Relaxed structures from a DFT study of these cases:
- HfCl4 adsorbed on a full inhibitor layer of bis(dimethylamino)dimethylsilane (bound by SiMe2(NMe2)2 → SiC6H17N2* + ½ H2; 1.9 per nm²) on bare Ru(0001)
- the reaction HfCl4 → HfCl3* + Cl* at a full inhibitor layer of bis(dimethylamino)dimethylsilane (bound by SiMe2(NMe2)2 → SiC6H17N2* + ½ H2; 1.9 per nm²) on bare Ru(0001)
- the reaction [C6H17N2Si]* + HfCl4 → Cl* + [C6H17N2Si]HfCl3* at a full inhibitor layer of bis(dimethylamino)dimethylsilane (bound by SiMe2(NMe2)2 → SiC6H17N2* + ½ H2; 1.9 per nm²) on bare Ru(0001)
- HfCl4 adsorbed on a full inhibitor layer of bis(dimethylamino)dimethylsilane (bound by SiMe2(NMe2)2 → SiC6H17N2* + ½ H2; 1.9 per nm²), less one molecule per cell, on bare Ru(0001)
- the reaction HfCl4 → HfCl3* + Cl* at a full inhibitor layer of bis(dimethylamino)dimethylsilane (bound by SiMe2(NMe2)2 → SiC6H17N2* + ½ H2; 1.9 per nm²), less one molecule per cell, on bare Ru(0001)

They can include metastable forms and reference structures, such as a clean host or a free molecule. Learned potentials proposed many of the starting structures, and made any amorphous part.

A slab (C18Cl4H51HfN6Ru100Si3), relaxed in r2SCAN+rVV10 with the first 50 atoms held:
183
Lattice="13.485 0 0 -6.7425 11.6784 0 0 0 27.5" pbc="T T F"
Ru 0 1.557 6
Ru 2.697 1.557 6
Ru 5.394 1.557 6
Ru 8.091 1.557 6
Ru 10.788 1.557 6
Ru -1.349 3.893 6
Ru 1.348 3.893 6
Ru 4.045 3.893 6
Ru 6.742 3.893 6
Ru 9.439 3.893 6
Ru -2.697 6.229 6
Ru 0 6.229 6
Ru 2.697 6.229 6
Ru 5.394 6.229 6
Ru 8.091 6.229 6
Ru -4.046 8.564 6
Ru -1.349 8.564 6
Ru 1.348 8.564 6
Ru 4.045 8.564 6
Ru 6.742 8.564 6
Ru -5.394 10.9 6
Ru -2.697 10.9 6
Ru 0 10.9 6
Ru 2.697 10.9 6
Ru 5.394 10.9 6
Ru 1.348 0.779 8.126
Ru 4.045 0.779 8.126
Ru 6.742 0.779 8.126
Ru 9.439 0.779 8.126
Ru 12.136 0.779 8.126
Ru 0 3.114 8.126
Ru 2.697 3.114 8.126
Ru 5.394 3.114 8.126
Ru 8.091 3.114 8.126
Ru 10.788 3.114 8.126
Ru -1.349 5.45 8.126
Ru 1.348 5.45 8.126
Ru 4.045 5.45 8.126
Ru 6.742 5.45 8.126
Ru 9.439 5.45 8.126
Ru -2.697 7.786 8.126
Ru 0 7.786 8.126
Ru 2.697 7.786 8.126
Ru 5.394 7.786 8.126
Ru 8.091 7.786 8.126
Ru -4.046 10.121 8.126
Ru -1.349 10.121 8.126
Ru 1.348 10.121 8.126
Ru 4.045 10.121 8.126
Ru 6.742 10.121 8.126
Ru 2.695 1.555 10.245
Ru 8.087 1.554 10.241
Ru -1.349 8.585 10.221
Ru 6.746 8.568 10.248
Ru -5.398 10.906 10.242
Ru 2.697 10.9 10.241
Ru 5.391 10.902 10.244
Ru -0.01 1.557 10.265
Ru 5.393 1.564 10.251
Ru 10.8 1.56 10.252
Ru -1.347 3.881 10.253
Ru 1.346 3.89 10.252
Ru 4.057 3.893 10.264
Ru 6.728 3.905 10.275
Ru 9.443 3.891 10.259
Ru -2.702 6.227 10.257
Ru 0.002 6.228 10.252
Ru 2.705 6.222 10.253
Ru 5.399 6.218 10.254
Ru 8.087 6.226 10.252
Ru -4.044 8.564 10.254
Ru 1.347 8.563 10.253
Ru 4.042 8.565 10.258
Ru -2.681 10.904 10.256
Ru -0.016 10.896 10.254
Ru 6.739 0.728 12.283
Ru 1.388 0.762 12.277
Ru 4.045 0.763 12.294
Ru 9.397 0.762 12.267
Ru 2.696 3.081 12.273
Ru 8.097 3.109 12.269
Ru -1.356 5.442 12.275
Ru 1.35 5.469 12.273
Ru 9.442 5.47 12.287
Ru -2.696 7.787 12.324
Ru -0.002 7.785 12.306
Ru 2.683 7.799 12.295
Ru 5.389 7.824 12.278
Ru 8.121 7.821 12.275
Ru -4.083 10.145 12.292
Ru 1.375 10.14 12.288
Ru 4.023 10.089 12.279
Ru 6.76 10.105 12.283
Ru 12.126 0.732 12.371
Ru 0.018 3.117 12.376
Ru 5.398 3.097 12.383
Ru 10.748 3.126 12.361
Ru 4.014 5.455 12.354
Ru 6.774 5.507 12.39
Ru -1.344 10.095 12.432
H -2.212 7.874 14.136
C -1.333 8.658 14.098
H -0.401 7.973 14.175
H 7.734 3.152 14.438
C 10.545 3.144 14.514
C 3.831 5.48 14.503
H 5.418 7.558 14.46
N 11.999 0.575 14.633
N -0.016 3.171 14.642
H 9.859 0.496 14.684
H 7.037 1.541 14.679
N 5.639 3.117 14.662
H -1.047 5.035 14.689
N 6.73 5.864 14.679
H 7.154 7.934 14.674
H 3.936 10.601 14.68
H 4.588 1.298 14.806
H 2.039 3.32 14.808
H 0.718 5.153 14.768
H 6.186 10.38 14.815
H -3.139 10.817 14.774
H 0.556 0.062 14.879
H 1.469 1.669 14.899
H 9.642 2.637 14.866
H 10.498 4.172 14.891
H 2.971 4.909 14.861
H 3.668 6.497 14.873
C 6.966 2.59 14.987
H 8.752 6.371 14.95
C 6.344 7.262 14.982
C -0.147 4.568 15.104
H -4.733 10.168 15.129
C 3.986 11.63 15.069
Si 11.998 2.287 15.181
C 1.247 2.686 15.213
Si 5.369 4.815 15.201
H 0.571 10.811 15.192
C 6.319 11.401 15.201
C 4.653 2.252 15.341
H 3.673 2.713 15.318
H 8.405 4.67 15.256
C 8.021 5.675 15.379
Cl 1.902 8.366 15.446
H -1.04 11.424 15.506
C -3.78 10.464 15.588
Si -1.587 8.803 15.966
C -0.123 11.083 15.992
H 7.193 2.665 16.063
H 6.157 7.406 16.057
H -0.191 4.611 16.2
H 3.93 11.583 16.164
H 1.255 2.762 16.31
H -2.14 6.449 16.319
N -3.182 9.344 16.275
H -3.98 11.311 16.269
H 6.265 11.368 16.298
H 4.941 2.071 16.385
H 7.913 5.89 16.451
H 7.033 0.222 16.581
H -0.412 6.734 16.573
C -1.409 7.134 16.76
N -0.392 9.916 16.876
H 8.456 8.612 16.952
C 12.068 2.233 17.062
C 5.409 4.769 17.082
C -4.032 8.858 17.343
H 11.2 1.695 17.45
H -0.527 1.754 17.475
H -1.47 3.244 17.474
H 6.268 4.244 17.507
H 4.504 4.286 17.46
H 5.405 5.785 17.486
Hf 1.76 9.174 17.645
H -1.553 7.144 17.84
H -3.623 7.96 17.804
H -1.984 11.029 17.776
Cl 4.013 8.53 18.045
H -4.17 9.615 18.13
C -1.13 10.415 18.076
Cl 2.166 11.396 18.331
H -1.491 9.577 18.671
H -0.464 11.021 18.693
Cl 0.781 7.849 19.29

A slab (C18Cl4H51HfN6Ru100Si3), relaxed in r2SCAN+rVV10 with the first 50 atoms held:
183
Lattice="13.485 0 0 -6.7425 11.6784 0 0 0 27.5" pbc="T T F"
Ru 0 1.557 6
Ru 2.697 1.557 6
Ru 5.394 1.557 6
Ru 8.091 1.557 6
Ru 10.788 1.557 6
Ru -1.349 3.893 6
Ru 1.348 3.893 6
Ru 4.045 3.893 6
Ru 6.742 3.893 6
Ru 9.439 3.893 6
Ru -2.697 6.229 6
Ru 0 6.229 6
Ru 2.697 6.229 6
Ru 5.394 6.229 6
Ru 8.091 6.229 6
Ru -4.046 8.564 6
Ru -1.349 8.564 6
Ru 1.348 8.564 6
Ru 4.045 8.564 6
Ru 6.742 8.564 6
Ru -5.394 10.9 6
Ru -2.697 10.9 6
Ru 0 10.9 6
Ru 2.697 10.9 6
Ru 5.394 10.9 6
Ru 1.348 0.779 8.126
Ru 4.045 0.779 8.126
Ru 6.742 0.779 8.126
Ru 9.439 0.779 8.126
Ru 12.136 0.779 8.126
Ru 0 3.114 8.126
Ru 2.697 3.114 8.126
Ru 5.394 3.114 8.126
Ru 8.091 3.114 8.126
Ru 10.788 3.114 8.126
Ru -1.349 5.45 8.126
Ru 1.348 5.45 8.126
Ru 4.045 5.45 8.126
Ru 6.742 5.45 8.126
Ru 9.439 5.45 8.126
Ru -2.697 7.786 8.126
Ru 0 7.786 8.126
Ru 2.697 7.786 8.126
Ru 5.394 7.786 8.126
Ru 8.091 7.786 8.126
Ru -4.046 10.121 8.126
Ru -1.349 10.121 8.126
Ru 1.348 10.121 8.126
Ru 4.045 10.121 8.126
Ru 6.742 10.121 8.126
Ru 2.695 1.555 10.245
Ru 8.088 1.554 10.243
Ru -1.349 8.585 10.22
Ru 6.745 8.569 10.249
Ru -5.398 10.906 10.244
Ru -0.016 10.896 10.25
Ru 2.698 10.899 10.241
Ru 5.392 10.902 10.245
Ru -0.01 1.557 10.264
Ru 5.393 1.562 10.251
Ru 10.8 1.561 10.252
Ru -1.348 3.88 10.254
Ru 1.346 3.89 10.251
Ru 4.058 3.894 10.265
Ru 6.729 3.905 10.273
Ru 9.443 3.891 10.26
Ru -2.702 6.228 10.255
Ru 0.002 6.229 10.253
Ru 2.705 6.222 10.253
Ru 5.398 6.218 10.254
Ru 8.087 6.227 10.253
Ru -4.045 8.564 10.256
Ru 1.348 8.562 10.252
Ru 4.042 8.565 10.26
Ru -2.681 10.904 10.256
Ru 6.739 0.727 12.281
Ru 1.385 0.758 12.279
Ru 4.046 0.763 12.293
Ru 9.399 0.764 12.27
Ru 2.7 3.082 12.271
Ru 8.097 3.109 12.27
Ru -1.352 5.443 12.273
Ru 1.349 5.47 12.274
Ru 9.441 5.472 12.286
Ru -2.696 7.785 12.326
Ru 0.001 7.785 12.31
Ru 2.683 7.803 12.297
Ru 5.388 7.824 12.28
Ru 8.12 7.822 12.276
Ru -4.085 10.145 12.294
Ru 1.377 10.138 12.287
Ru 4.022 10.086 12.28
Ru 6.758 10.107 12.286
Ru 12.126 0.736 12.373
Ru 0.02 3.118 12.371
Ru 5.402 3.092 12.383
Ru 10.75 3.134 12.362
Ru 4.016 5.451 12.355
Ru 6.774 5.505 12.387
Ru -1.343 10.096 12.429
H -2.215 7.855 14.126
C -1.341 8.65 14.085
H -0.403 7.975 14.176
H 7.758 3.161 14.435
C 10.583 3.228 14.518
C 3.833 5.43 14.504
H 5.382 7.528 14.457
H 9.798 0.641 14.578
N 11.939 0.611 14.644
N 0.02 3.152 14.638
H 7.083 1.54 14.677
N 5.664 3.098 14.671
H -0.927 5.056 14.731
H 0.84 5.103 14.749
N 6.723 5.86 14.683
H 7.111 7.937 14.675
H 3.792 10.706 14.687
H 4.638 1.266 14.808
H 1.429 1.574 14.837
H 2.087 3.191 14.753
H 2.99 4.827 14.849
H -3.082 10.873 14.769
H 9.665 2.772 14.896
H 10.587 4.266 14.865
H 3.638 6.435 14.885
H 6.027 10.373 14.858
H 0.452 0.002 14.999
C 10.617 0.067 15.035
C 6.999 2.587 14.987
H 8.733 6.41 14.957
C 6.313 7.252 14.984
C -0.035 4.55 15.114
H -4.703 10.268 15.075
Si 12.007 2.325 15.188
C 1.27 2.598 15.171
H 8.426 4.699 15.241
Si 5.378 4.792 15.21
H 0.678 10.654 15.174
C 6.186 11.383 15.262
C 4.698 2.213 15.354
H 3.712 2.662 15.356
C 8.018 5.693 15.38
H -0.893 11.39 15.411
Cl 1.854 8.18 15.554
C -3.752 10.529 15.563
Si -1.62 8.802 15.95
C -0.02 11.001 15.94
H 10.489 0.077 16.125
H 7.232 2.664 16.062
H 6.121 7.396 16.058
H -0.036 4.59 16.212
N -3.202 9.382 16.243
H 1.311 2.657 16.269
H -2.229 6.458 16.26
H -3.943 11.371 16.252
H 5.006 2.023 16.392
H 6.071 11.347 16.354
H 7.177 0.129 16.515
H 7.909 5.893 16.454
H -0.506 6.7 16.569
C -1.498 7.121 16.733
H 8.403 8.703 16.875
N -0.401 9.891 16.856
C 12.085 2.277 17.068
C 5.42 4.75 17.089
C -4.085 8.906 17.288
H 11.227 1.73 17.467
H -0.501 1.812 17.479
H -1.464 3.291 17.472
H 4.532 4.24 17.47
H 6.296 4.252 17.513
H 5.385 5.765 17.494
H -3.716 7.986 17.737
Hf 1.666 9.033 17.735
H -1.958 11.125 17.653
H -1.676 7.124 17.808
C -1.148 10.483 18.008
H -4.209 9.653 18.087
Cl 3.829 8.217 18.266
Cl 2.211 11.238 18.364
H -1.57 9.694 18.63
H -0.468 11.082 18.617
Cl 0.519 7.86 19.389

A slab (C18H51N6Ru100Si3), relaxed in r2SCAN+rVV10 with the first 50 atoms held:
178
Lattice="13.485 0 0 -6.7425 11.6784 0 0 0 25" pbc="T T F"
Ru 0 1.557 6
Ru 2.697 1.557 6
Ru 5.394 1.557 6
Ru 8.091 1.557 6
Ru 10.788 1.557 6
Ru -1.349 3.893 6
Ru 1.348 3.893 6
Ru 4.045 3.893 6
Ru 6.742 3.893 6
Ru 9.439 3.893 6
Ru -2.697 6.229 6
Ru 0 6.229 6
Ru 2.697 6.229 6
Ru 5.394 6.229 6
Ru 8.091 6.229 6
Ru -4.046 8.564 6
Ru -1.349 8.564 6
Ru 1.348 8.564 6
Ru 4.045 8.564 6
Ru 6.742 8.564 6
Ru -5.394 10.9 6
Ru -2.697 10.9 6
Ru 0 10.9 6
Ru 2.697 10.9 6
Ru 5.394 10.9 6
Ru 1.348 0.779 8.126
Ru 4.045 0.779 8.126
Ru 6.742 0.779 8.126
Ru 9.439 0.779 8.126
Ru 12.136 0.779 8.126
Ru 0 3.114 8.126
Ru 2.697 3.114 8.126
Ru 5.394 3.114 8.126
Ru 8.091 3.114 8.126
Ru 10.788 3.114 8.126
Ru -1.349 5.45 8.126
Ru 1.348 5.45 8.126
Ru 4.045 5.45 8.126
Ru 6.742 5.45 8.126
Ru 9.439 5.45 8.126
Ru -2.697 7.786 8.126
Ru 0 7.786 8.126
Ru 2.697 7.786 8.126
Ru 5.394 7.786 8.126
Ru 8.091 7.786 8.126
Ru -4.046 10.121 8.126
Ru -1.349 10.121 8.126
Ru 1.348 10.121 8.126
Ru 4.045 10.121 8.126
Ru 6.742 10.121 8.126
Ru 8.084 1.561 10.24
Ru 10.801 1.56 10.249
Ru -2.696 6.23 10.233
Ru 5.395 6.224 10.235
Ru -1.353 8.554 10.243
Ru 4.045 8.566 10.248
Ru -5.404 10.906 10.246
Ru -2.698 10.912 10.24
Ru 0.007 10.91 10.243
Ru 2.696 10.895 10.249
Ru -0.009 1.563 10.276
Ru 2.686 1.556 10.252
Ru 5.397 1.564 10.252
Ru -1.343 3.884 10.253
Ru 1.343 3.888 10.252
Ru 4.055 3.894 10.261
Ru 6.728 3.894 10.265
Ru 9.447 3.892 10.257
Ru -0.007 6.233 10.259
Ru 2.712 6.223 10.256
Ru 8.099 6.231 10.261
Ru -4.037 8.551 10.258
Ru 1.346 8.566 10.252
Ru 6.746 8.572 10.257
Ru 5.395 10.901 10.256
Ru 1.375 0.785 12.29
Ru 4.024 0.802 12.287
Ru 6.778 0.762 12.285
Ru 9.409 0.751 12.265
Ru 2.675 3.092 12.274
Ru 8.088 3.146 12.281
Ru 10.734 3.113 12.327
Ru -1.366 5.491 12.292
Ru 1.347 5.487 12.273
Ru 6.769 5.463 12.289
Ru 9.419 5.481 12.292
Ru 0.037 7.769 12.297
Ru 2.667 7.806 12.297
Ru 5.41 7.802 12.286
Ru 8.066 7.767 12.307
Ru -4.051 10.124 12.315
Ru -1.346 10.124 12.288
Ru 1.357 10.127 12.3
Ru 4.032 10.08 12.291
Ru 6.741 10.088 12.29
Ru 12.124 0.733 12.378
Ru 0.002 3.134 12.398
Ru 5.384 3.108 12.402
Ru 4.036 5.464 12.354
Ru -2.684 7.84 12.412
C -2.618 9.28 14.009
H -3.56 9.956 14.146
H -1.755 10.091 14.069
C 10.333 2.996 14.438
H -1.442 5.082 14.49
C 3.704 5.553 14.473
N 12.068 0.592 14.645
H 4.72 0.955 14.567
H 0.688 0.268 14.737
H 6.956 1.575 14.672
H 9.485 2.349 14.695
N 5.365 2.964 14.709
N -0.221 3.326 14.677
H 2.678 5.248 14.711
H 0.301 5.381 14.734
H 4.196 10.482 14.725
H 9.957 0.272 14.817
H 3.413 2.137 14.821
H 10.104 3.985 14.846
H 3.767 6.599 14.805
H 5.758 7.213 14.79
H 7.447 3.277 14.888
H 6.442 10.501 14.863
H 1.817 3.625 15.044
C -0.535 4.734 15.015
C 4.435 1.884 15.095
H 7.481 7.041 15.071
H 0.248 8.885 15.075
C 4.156 11.5 15.139
Si 11.859 2.309 15.155
C 6.699 2.529 15.158
H -3.637 6.552 15.153
C 6.508 11.555 15.168
H 1.293 1.962 15.268
C 1.009 2.999 15.42
Si 4.879 4.568 15.485
C 6.493 6.875 15.526
H 0.834 10.482 15.527
N 6.287 5.485 15.871
Si -2.389 9.022 15.88
C 0.302 9.596 15.905
H -0.717 4.86 16.09
H 4.489 1.671 16.171
H 6.722 2.364 16.246
C -3.27 6.493 16.185
H -4.81 9.249 16.226
H 4.174 11.423 16.235
H 6.553 11.595 16.266
H -2.982 5.453 16.383
N -2.135 7.376 16.373
H 6.41 7.52 16.416
N -1.023 9.942 16.383
H 0.883 3.194 16.493
H 8.202 4.828 16.509
H -4.023 10.798 16.507
H 0.918 9.141 16.697
C -3.933 9.722 16.681
C 7.204 5.047 16.907
H 9.385 6.731 16.867
C 11.842 2.291 17.041
H 3.161 3.539 17.019
C 4.108 4.068 17.135
H 6.295 0.083 17.259
H 10.916 1.829 17.392
H -1.639 3.312 17.432
H 6.843 4.148 17.405
H -0.81 1.759 17.506
C -0.992 10.84 17.512
H 3.904 4.989 17.689
H 7.312 5.825 17.675
C -1.555 7.196 17.696
H 4.75 3.444 17.763
H -1.234 6.155 17.824
H -0.682 7.836 17.824
H -3.977 9.541 17.759
H -1.999 11.12 17.82
H -0.483 10.393 18.383
H -2.266 7.414 18.512

A slab (C18Cl4H51HfN6Ru100Si3), relaxed in r2SCAN+rVV10 with the first 50 atoms held:
183
Lattice="13.485 0 0 -6.7425 11.6784 0 0 0 27.5" pbc="T T F"
Ru 0 1.557 6
Ru 2.697 1.557 6
Ru 5.394 1.557 6
Ru 8.091 1.557 6
Ru 10.788 1.557 6
Ru -1.349 3.893 6
Ru 1.348 3.893 6
Ru 4.045 3.893 6
Ru 6.742 3.893 6
Ru 9.439 3.893 6
Ru -2.697 6.229 6
Ru 0 6.229 6
Ru 2.697 6.229 6
Ru 5.394 6.229 6
Ru 8.091 6.229 6
Ru -4.046 8.564 6
Ru -1.349 8.564 6
Ru 1.348 8.564 6
Ru 4.045 8.564 6
Ru 6.742 8.564 6
Ru -5.394 10.9 6
Ru -2.697 10.9 6
Ru 0 10.9 6
Ru 2.697 10.9 6
Ru 5.394 10.9 6
Ru 1.348 0.779 8.126
Ru 4.045 0.779 8.126
Ru 6.742 0.779 8.126
Ru 9.439 0.779 8.126
Ru 12.136 0.779 8.126
Ru 0 3.114 8.126
Ru 2.697 3.114 8.126
Ru 5.394 3.114 8.126
Ru 8.091 3.114 8.126
Ru 10.788 3.114 8.126
Ru -1.349 5.45 8.126
Ru 1.348 5.45 8.126
Ru 4.045 5.45 8.126
Ru 6.742 5.45 8.126
Ru 9.439 5.45 8.126
Ru -2.697 7.786 8.126
Ru 0 7.786 8.126
Ru 2.697 7.786 8.126
Ru 5.394 7.786 8.126
Ru 8.091 7.786 8.126
Ru -4.046 10.121 8.126
Ru -1.349 10.121 8.126
Ru 1.348 10.121 8.126
Ru 4.045 10.121 8.126
Ru 6.742 10.121 8.126
Ru 2.697 1.561 10.244
Ru 8.082 1.554 10.235
Ru 10.8 1.562 10.247
Ru -2.691 6.223 10.238
Ru 0.01 6.236 10.247
Ru 2.694 6.216 10.221
Ru 5.376 6.214 10.245
Ru -4.044 8.565 10.246
Ru -1.338 8.572 10.241
Ru 4.04 8.576 10.226
Ru 6.751 8.566 10.232
Ru -0.009 10.901 10.241
Ru -0.011 1.561 10.278
Ru 5.394 1.572 10.283
Ru -1.342 3.88 10.25
Ru 1.353 3.885 10.253
Ru 4.05 3.886 10.265
Ru 6.726 3.895 10.259
Ru 9.446 3.892 10.259
Ru 8.098 6.228 10.261
Ru 1.349 8.566 10.269
Ru -5.385 10.892 10.263
Ru -2.703 10.886 10.262
Ru 2.706 10.884 10.259
Ru 5.395 10.918 10.268
Ru 1.348 0.769 12.276
Ru 4.046 0.775 12.285
Ru 6.73 0.772 12.265
Ru 9.442 0.791 12.272
Ru 2.714 3.117 12.283
Ru 8.081 3.137 12.277
Ru 10.773 3.181 12.314
Ru 6.761 5.45 12.275
Ru 9.425 5.45 12.282
Ru -1.307 5.484 12.269
Ru 1.361 5.479 12.294
Ru -2.67 7.774 12.298
Ru -0.013 7.768 12.318
Ru 2.709 7.768 12.309
Ru 5.401 7.791 12.282
Ru 8.078 7.795 12.297
Ru -1.339 10.113 12.286
Ru 4.017 10.092 12.287
Ru 6.734 10.112 12.298
Ru 12.103 0.79 12.388
Ru 0.032 3.137 12.362
Ru 5.397 3.108 12.435
Ru 4.067 5.468 12.374
Ru -4.005 10.138 12.374
Ru 1.339 10.169 12.399
H -2.851 8.17 14.244
Cl 6.815 8.586 14.24
H 9.623 1.328 14.268
C 10.711 3.707 14.401
C 4.418 5.761 14.473
C -3.974 10.708 14.49
H 1.148 1.278 14.584
H 7.439 1.846 14.588
N 0.119 3.124 14.601
H 7.692 3.622 14.557
H -2.533 4.752 14.639
Hf 1.761 8.501 14.621
H -5.021 11.046 14.56
H 3.32 11.276 14.622
H -3.366 11.625 14.561
H 5.336 0.904 14.74
N 11.691 0.923 14.654
H 2.165 2.716 14.703
H 1.313 4.858 14.724
H 4.943 6.702 14.662
N 5.679 2.99 14.765
Cl 0.691 10.699 14.78
C 10.259 0.639 14.868
H 9.737 3.517 14.862
H -0.416 5.161 14.898
H 3.401 5.939 14.859
H 7.369 5.966 14.926
H -3.775 6.788 14.929
C 1.221 2.267 15.04
C 7.119 2.802 15.016
Si -1.511 2.621 15.144
C -2.951 7.49 15.124
H 5.404 10.606 15.122
H 3.941 1.874 15.249
C 0.381 4.467 15.155
H -2.016 6.928 15.225
C 5.023 1.786 15.311
H -0.001 0.039 15.381
C 5.67 11.6 15.47
Si 5.086 4.51 15.642
H 9.95 0.79 15.914
C 7.513 5.808 16.001
Cl 3.636 8.873 16.038
H 1.252 2.157 16.135
H 7.356 2.79 16.09
H 8.442 5.226 16.12
H 0.497 4.433 16.245
Si -3.738 9.973 16.217
Cl 0.494 7.31 16.257
N -3.168 8.346 16.251
H 5.303 1.622 16.358
H 2.82 3.826 16.367
H 12.128 -0.001 16.526
H 7.677 6.792 16.461
N 6.386 5.127 16.589
H 7.325 9.53 16.658
C 3.757 4.049 16.872
H -0.992 9.611 16.889
C -1.51 2.675 17.022
C -5.361 10.071 17.167
N -2.623 10.889 17.198
H -5.709 11.093 17.335
H 11.074 2.198 17.419
H -1.531 3.715 17.356
H -0.554 11.246 17.412
H -0.652 2.188 17.491
H 3.985 3.217 17.538
H 3.579 4.941 17.479
C -3.008 7.663 17.523
C -1.29 10.437 17.531
H -2.006 7.226 17.606
H 2.779 0.752 17.722
H -3.745 6.859 17.651
C 6.62 4.824 17.984
C 3.667 0.245 18.103
H 7.498 4.171 18.116
H 4.446 1.007 18.233
H -5.228 9.618 18.154
H -3.133 8.367 18.347
H 5.761 4.331 18.435
H 6.816 5.745 18.549
H -1.226 10.093 18.575
H -3.311 11.536 19.107

A slab (C18Cl4H51HfN6Ru100Si3), relaxed in r2SCAN+rVV10 with the first 50 atoms held:
183
Lattice="13.485 0 0 -6.7425 11.6784 0 0 0 27.5" pbc="T T F"
Ru 0 1.557 6
Ru 2.697 1.557 6
Ru 5.394 1.557 6
Ru 8.091 1.557 6
Ru 10.788 1.557 6
Ru -1.349 3.893 6
Ru 1.348 3.893 6
Ru 4.045 3.893 6
Ru 6.742 3.893 6
Ru 9.439 3.893 6
Ru -2.697 6.229 6
Ru 0 6.229 6
Ru 2.697 6.229 6
Ru 5.394 6.229 6
Ru 8.091 6.229 6
Ru -4.046 8.564 6
Ru -1.349 8.564 6
Ru 1.348 8.564 6
Ru 4.045 8.564 6
Ru 6.742 8.564 6
Ru -5.394 10.9 6
Ru -2.697 10.9 6
Ru 0 10.9 6
Ru 2.697 10.9 6
Ru 5.394 10.9 6
Ru 1.348 0.779 8.126
Ru 4.045 0.779 8.126
Ru 6.742 0.779 8.126
Ru 9.439 0.779 8.126
Ru 12.136 0.779 8.126
Ru 0 3.114 8.126
Ru 2.697 3.114 8.126
Ru 5.394 3.114 8.126
Ru 8.091 3.114 8.126
Ru 10.788 3.114 8.126
Ru -1.349 5.45 8.126
Ru 1.348 5.45 8.126
Ru 4.045 5.45 8.126
Ru 6.742 5.45 8.126
Ru 9.439 5.45 8.126
Ru -2.697 7.786 8.126
Ru 0 7.786 8.126
Ru 2.697 7.786 8.126
Ru 5.394 7.786 8.126
Ru 8.091 7.786 8.126
Ru -4.046 10.121 8.126
Ru -1.349 10.121 8.126
Ru 1.348 10.121 8.126
Ru 4.045 10.121 8.126
Ru 6.742 10.121 8.126
Ru 8.081 1.551 10.244
Ru 10.799 1.563 10.248
Ru -1.339 3.881 10.246
Ru -2.694 6.222 10.245
Ru 0.015 6.242 10.244
Ru 2.695 6.21 10.22
Ru 5.378 6.22 10.209
Ru 8.114 6.227 10.245
Ru -4.047 8.578 10.243
Ru -1.332 8.567 10.25
Ru 4.041 8.582 10.228
Ru 6.746 8.566 10.239
Ru -0.01 1.559 10.267
Ru 2.696 1.563 10.257
Ru 5.391 1.566 10.285
Ru 1.35 3.884 10.256
Ru 4.049 3.889 10.271
Ru 6.731 3.885 10.256
Ru 9.451 3.892 10.251
Ru 1.346 8.566 10.261
Ru -5.396 10.902 10.253
Ru -2.718 10.889 10.256
Ru -0.005 10.898 10.25
Ru 2.706 10.883 10.259
Ru 5.399 10.913 10.267
Ru 1.349 0.779 12.279
Ru 4.026 0.771 12.32
Ru 6.75 0.788 12.273
Ru 9.435 0.786 12.265
Ru 2.716 3.129 12.289
Ru 8.09 3.12 12.274
Ru 10.768 3.17 12.32
Ru -1.314 5.493 12.264
Ru 1.383 5.473 12.291
Ru 6.751 5.472 12.257
Ru 9.442 5.454 12.278
Ru -2.669 7.75 12.294
Ru -0.01 7.76 12.323
Ru 2.715 7.76 12.312
Ru 5.356 7.778 12.275
Ru 8.106 7.807 12.286
Ru -1.368 10.118 12.303
Ru 4.039 10.081 12.285
Ru 6.752 10.086 12.314
Ru 12.11 0.779 12.376
Ru 0.026 3.126 12.353
Ru 5.407 3.118 12.43
Ru 4.082 5.469 12.379
Ru -3.986 10.156 12.393
Ru 1.346 10.166 12.401
H 6.596 5.933 14.033
C 5.424 6.053 14.008
H -1.752 10.348 14.247
C -2.837 10.714 14.194
H 4.004 0.156 14.308
H -3.182 8.075 14.289
H 9.647 1.112 14.357
C 10.61 3.543 14.436
H 5.321 7.091 14.392
Cl 7.422 8.804 14.363
N 11.757 0.841 14.619
H 7.54 2.219 14.582
N 0.06 3.145 14.587
H 7.721 4.005 14.554
H 0.998 5.041 14.615
Hf 1.83 8.473 14.616
H 3.48 11.102 14.624
H 1.24 1.384 14.692
H 2.137 2.898 14.704
N 5.729 3.287 14.745
H 10.702 4.595 14.732
Cl 0.894 10.731 14.796
C 10.363 0.465 14.903
H 9.662 3.196 14.855
H -0.735 5.098 14.874
C 7.177 3.166 15.008
H -6.611 11.609 15.027
C 1.231 2.407 15.076
Si 11.957 2.538 15.14
C 0.164 4.525 15.101
H 5.493 10.538 15.115
H 5.576 1.234 15.208
H 2.751 4.772 15.229
H -1.981 7.058 15.171
H 4.042 2.119 15.276
C -2.932 7.596 15.256
C 5.845 11.541 15.349
Si 5.15 4.896 15.423
H -3.737 6.868 15.432
C 5.107 2.178 15.491
H 7.693 6.198 15.626
H 10.11 0.558 15.97
Cl 3.769 8.623 16.011
H 7.396 3.164 16.085
C 3.427 4.793 16.077
Si -3.179 10.297 16.052
H 1.268 2.394 16.175
H 0.341 4.534 16.182
Cl 0.474 7.335 16.217
N -2.892 8.617 16.266
H -5.638 10.209 16.336
H 12.518 0.008 16.434
H 1.654 0.186 16.618
H 5.253 2.314 16.57
H 3.224 5.71 16.636
H 3.219 3.938 16.72
C 7.442 5.958 16.659
C -4.836 10.813 16.746
N 6.144 5.33 16.763
H -0.552 9.693 16.932
C 11.988 2.561 17.02
H 8.241 5.312 17.057
N -2.09 11.105 17.148
H 7.465 6.902 17.221
H 11.113 2.046 17.424
H -1.554 3.596 17.368
H -0.614 2.105 17.473
C -0.812 10.551 17.546
H -0.009 11.297 17.464
C -2.843 8.066 17.609
H 3.382 1.017 17.725
H -3.709 7.418 17.805
H -1.933 7.472 17.757
H -4.793 10.624 17.823
C 4.218 0.428 18.101
C 5.809 5.027 18.14
H 4.82 4.578 18.218
H 5.038 1.122 18.321
H -2.846 8.866 18.35
H 6.534 4.329 18.584
H -0.838 10.215 18.594
H 5.813 5.938 18.751
H -2.828 11.661 19.062
